Relaxed crystal structures

LuNi2Cd (Fm-3m), relaxed in r2SCAN:
{"group": "Fm-3m", "cell": {"a": 6.348}, "sites": [["Ni", "8c", 0.25, 0.25, 0.25], ["Cd", "4a", 0, 0, 0], ["Lu", "4b", 0.5, 0.5, 0.5]]}

Ni2PtSb (I4/mmm), relaxed in r2SCAN:
{"group": "I4/mmm", "cell": {"a": 3.864, "c": 15.161}, "sites": [["Sb", "4e", 0, 0, 0.1346], ["Pt", "4e", 0, 0, 0.3832], ["Ni", "4c", 0, 0.5, 0], ["Ni", "4d", 0, 0.5, 0.25]]}

Ni2HgIn (Fm-3m), relaxed in PBEsol:
{"group": "Fm-3m", "cell": {"a": 6.185}, "sites": [["Ni", "8c", 0.25, 0.25, 0.25], ["Hg", "4a", 0, 0, 0], ["In", "4b", 0.5, 0.5, 0.5]]}

Mg2Ni3Cd3 (P4/mmm), relaxed in PBEsol:
{"group": "P4/mmm", "cell": {"a": 3.096, "c": 13.05}, "sites": [["Ni", "1a", 0, 0, 0], ["Cd", "2h", 0.5, 0.5, 0.1149], ["Ni", "2g", 0, 0, 0.2291], ["Mg", "2h", 0.5, 0.5, 0.3406], ["Cd", "1b", 0, 0, 0.5]]}

Ni2ZnIn (Fm-3m), relaxed in r2SCAN:
{"group": "Fm-3m", "cell": {"a": 5.982}, "sites": [["Ni", "8c", 0.25, 0.25, 0.25], ["Zn", "4a", 0, 0, 0], ["In", "4b", 0.5, 0.5, 0.5]]}

Ni2ZnIn (Fm-3m), relaxed in PBEsol:
{"group": "Fm-3m", "cell": {"a": 5.959}, "sites": [["Ni", "8c", 0.25, 0.25, 0.25], ["Zn", "4a", 0, 0, 0], ["In", "4b", 0.5, 0.5, 0.5]]}

MgNi4Cd2Sn (P4/mmm), relaxed in PBEsol:
{"group": "P4/mmm", "cell": {"a": 4.263, "c": 6.281}, "sites": [["Mg", "1a", 0, 0, 0], ["Sn", "1c", 0.5, 0.5, 0], ["Cd", "1b", 0, 0, 0.5], ["Cd", "1d", 0.5, 0.5, 0.5], ["Ni", "4i", 0, 0.5, 0.2392]]}

Ni3PdCd2Ga2 (P4/mmm), relaxed in PBEsol:
{"group": "P4/mmm", "cell": {"a": 2.928, "c": 12.763}, "sites": [["Ni", "1a", 0, 0, 0], ["Ga", "2h", 0.5, 0.5, 0.1107], ["Ni", "2g", 0, 0, 0.2098], ["Cd", "2h", 0.5, 0.5, 0.3515], ["Pd", "1b", 0, 0, 0.5]]}

Ni2PdSb (I4/mmm), relaxed in r2SCAN:
{"group": "I4/mmm", "cell": {"a": 3.796, "c": 15.389}, "sites": [["Sb", "4e", 0, 0, 0.1375], ["Ni", "4e", 0, 0, 0.3718], ["Pd", "4c", 0, 0.5, 0], ["Ni", "4d", 0, 0.5, 0.25]]}

Ni5PdSb2 (I-4m2), relaxed in r2SCAN:
{"group": "I-4m2", "cell": {"a": 3.721, "c": 15.339}, "sites": [["Sb", "4e", 0, 0, 0.124], ["Ni", "4e", 0, 0, 0.3871], ["Ni", "4f", 0, 0.5, -0.0002], ["Pd", "2c", 0, 0.5, 0.25], ["Ni", "2d", 0, 0.5, 0.75]]}
